Relaxed structures: P63/mmc Mg(10-10) on P63mc GaN(10-10)

1 cell of Mg(10-10) on 1 of GaN(10-10), with [1-210] along [1-210]; the film is strained by +1.3% and −1.0% in the plane and −0.2% along its normal. The learned potential PET-MAD placed the film on the substrate, for up to three pairs of terminations. DFT then relaxed up to 6 Å on each side of the interface, with the rest of the substrate held and the rest of the film rigid, and the same atoms of each slab alone.

The slab of P63mc GaN(10-10) alone (14 Ga and 14 N atoms), relaxed in r2SCAN+rVV10:
28
Lattice="3.1824 0 0 0 5.1828 0 0 0 30.72" pbc="T T F"
N 0.001 3.224 6.663
Ga 3.181 5.015 6.927
N 1.591 0.658 7.542
Ga 1.593 2.605 7.468
N 1.592 3.223 9.388
Ga 1.59 5.163 9.442
N 3.181 0.646 10.306
Ga 0.001 2.606 10.296
Ga 0 0 12.144
N 0 3.23 12.144
N 1.591 0.639 13.063
Ga 1.591 2.591 13.063
Ga 1.591 0 14.9
N 1.591 3.23 14.9
N 0 0.639 15.819
Ga 0 2.591 15.819
Ga 0 0 17.657
N 0 3.23 17.657
N 1.591 0.639 18.575
Ga 1.591 2.591 18.575
Ga 1.591 0.015 20.426
N 1.591 3.239 20.413
N 0 0.637 21.326
Ga 0 2.575 21.284
N 0 3.259 23.177
Ga 0 0.023 23.256
Ga 1.591 2.436 23.805
N 1.591 0.644 24.05

The strained slab of P63/mmc Mg(10-10) alone (10 Mg atoms), relaxed in r2SCAN+rVV10:
10
Lattice="3.1824 0 0 0 5.1828 0 0 0 25.6" pbc="T T F"
Mg 1.583 0.305 6.936
Mg 3.175 2.896 7.657
Mg 3.174 0.303 9.624
Mg 1.583 2.894 10.449
Mg 1.583 0.304 12.343
Mg 3.174 2.895 13.248
Mg 3.173 0.305 15.104
Mg 1.58 2.894 15.944
Mg 1.579 0.302 17.872
Mg 3.17 2.893 18.627
